Relaxed surfaces of CaThAlGa3N6 (P1)

Miller indices refer to the conventional cell with roughly a = 5.9 Å, b = 5.9 Å, c = 5.3 Å, alpha = 90.0°, beta = 90.0°, gamma = 59.5°. A slab's termination, or an adsorbate's site, needn't be the most stable one. Unless it was free, the lattice is the bulk crystal's, which may come from another functional.

A (110) slab (3 Al, 3 Ca, 9 Ga, 18 N and 3 Th atoms), relaxed in PBEsol with the first 12 atoms held:
36
Lattice="5.242 0 0 0.0156 5.9017 0 0 0 29.2791" pbc="T T F"
N 5.033 1.683 13.007
Th 2.584 1.848 12.964
N 2.426 4.151 12.961
Ca 5.184 4.175 12.969
Ga 2.726 4.935 14.746
Al 0.05 0.98 14.794
N 1.939 0.827 14.948
N 4.606 5.171 15.007
N 4.602 2.159 16.048
N 1.997 3.78 16.127
Ga 2.718 1.968 16.318
Ga 0.044 3.932 16.29
Th 2.581 4.638 7.657
N 4.843 4.588 7.839
N 2.43 0.906 7.891
Ca 5.127 1.071 7.921
Ga 2.71 1.894 9.566
Al 0.019 3.925 9.594
N 1.969 3.785 9.672
N 4.602 2.183 9.845
N 4.631 5.08 10.91
N 1.99 0.822 11.009
Ga 2.731 4.905 11.13
Ga 0.037 0.958 11.163
N 2.44 1.207 18.118
Ca 5.179 1.227 18.068
Th 2.586 4.803 18.116
N 5.048 4.595 18.195
Ga 2.738 1.974 20.007
Al 0.087 3.848 20.01
N 1.973 3.755 20.125
N 4.63 2.141 20.15
Ga 0.139 0.778 21.154
N 1.967 0.792 21.28
Ga 2.794 5.045 21.266
N 4.614 5.008 21.265

A (100) slab (3 Al, 3 Ca, 9 Ga, 18 N and 3 Th atoms), relaxed in PBEsol with the first 12 atoms held:
36
Lattice="5.242 0 0 0.0135 5.9325 0 0 0 29.7694" pbc="T T F"
N 2.024 2.051 12.934
Ga 0.071 1.985 13.147
Ga 2.753 3.823 13.252
N 4.633 3.714 13.586
N 5.062 0.716 14.69
Th 2.613 0.834 14.812
N 1.981 4.538 14.91
Al 0.092 4.748 14.966
Ga 2.761 3.915 16.58
N 4.645 4.244 16.612
N 2.455 1.98 16.81
Ca 5.213 1.985 16.835
N 2.078 4.949 7.944
Ga 2.834 0.631 8.362
N 4.648 0.816 8.388
Ga 0.28 5.101 8.365
N 5.112 3.742 9.629
N 1.962 1.571 9.766
Al 0.111 1.843 9.791
Th 2.73 3.745 9.776
N 4.623 1.366 11.427
Ga 2.755 0.975 11.494
N 2.481 4.994 11.675
Ca 0.026 5.041 11.816
N 2.025 4.979 18.005
Ga 0.093 4.908 18.31
Ga 2.751 0.786 18.372
N 4.634 0.728 18.655
N 5.122 3.643 19.835
N 1.951 1.491 20.013
Th 2.648 3.706 19.951
Al 0.079 1.714 20.119
Ga 2.915 0.649 21.456
N 4.65 1.154 21.74
N 2.399 4.832 21.805
Ca 0.044 4.881 22.065

A (1-10) slab (4 Al, 4 Ca, 12 Ga, 24 N and 4 Th atoms), relaxed in PBEsol with the first 24 atoms held:
48
Lattice="5.242 0 0 0.0113 10.3019 0 0 0 25.8652" pbc="T T F"
N 1.963 3.164 10.761
N 2.02 7.135 10.761
Al 0.075 3.318 10.914
Ga 0.067 6.972 10.913
N 2.437 -0.001 11.137
Ca 5.207 10.293 11.161
N 5.058 5.104 11.62
Th 2.608 5.146 11.785
Ga 2.743 1.792 11.9
Ga 2.749 8.514 11.918
N 4.627 2.062 12.092
N 4.628 8.254 12.154
N 2.022 1.98 13.712
N 1.977 8.31 13.712
Ga 0.069 1.817 13.864
Al 0.088 8.464 13.865
N 2.451 5.146 14.088
Ca 5.209 5.138 14.112
N 5.071 10.25 14.571
Th 2.622 10.293 14.736
Ga 2.751 3.359 14.869
Ga 2.756 6.938 14.851
N 4.641 7.208 15.043
N 4.63 3.098 15.104
N 2.046 1.924 7.875
N 2.004 8.352 7.861
Ca 5.222 5.142 8.114
Ga 0.279 1.773 8.326
Al 0.289 8.502 8.317
N 2.273 5.142 8.41
Th 2.722 10.274 8.742
N 5.11 10.251 8.71
Ga 2.7 3.404 8.919
Ga 2.701 6.887 8.895
N 4.607 7.184 9.102
N 4.607 3.13 9.168
Al 0.05 3.315 16.83
N 1.971 3.263 16.764
Ga 0.048 6.97 16.825
N 2.028 7.022 16.758
N 2.388 10.299 17.091
N 4.84 5.104 17.341
Ca 0.056 10.3 17.406
Ga 2.924 1.778 17.554
Ga 2.93 8.525 17.573
Th 2.766 5.139 17.851
N 4.62 2.121 18.077
N 4.626 8.192 18.129

A (010) slab (3 Al, 3 Ca, 9 Ga, 18 N and 3 Th atoms), relaxed in PBEsol with the first 12 atoms held:
36
Lattice="5.242 0 0 -0.0021 5.9401 0 0 0 29.3342" pbc="T T F"
Ga 2.735 1.946 12.928
N 4.615 1.603 13.002
N 2.435 3.885 13.137
Ca 5.193 3.866 13.155
N 1.963 0.878 14.383
Al 0.075 0.936 14.592
Ga 2.741 5.062 14.69
N 4.625 5.201 14.991
N 5.058 2.135 16.092
Th 2.608 2.09 16.256
Ga 0.067 4.108 16.407
N 2.02 4.325 16.356
N 4.677 4.487 7.804
Ca 0.032 0.767 7.981
Ga 2.883 4.7 8.026
N 2.198 0.384 8.585
N 1.928 3.567 9.221
Al 0.058 3.775 9.411
Ga 2.733 1.892 9.594
N 4.617 2.085 9.818
Th 2.5 5 11.013
N 5.12 4.982 10.971
Ga 0.052 1.043 11.275
N 1.995 1.278 11.326
Ca 5.188 0.861 18.094
Ga 2.732 4.893 18.098
N 2.43 0.892 18.23
N 4.625 4.529 18.169
N 1.995 3.809 19.693
Al 0.061 3.853 19.746
Ga 2.743 1.921 19.833
N 4.64 2.148 20.13
Ga 0.194 0.849 21.166
N 4.815 4.996 21.248
N 2.072 0.915 21.37
Th 2.616 4.757 21.643
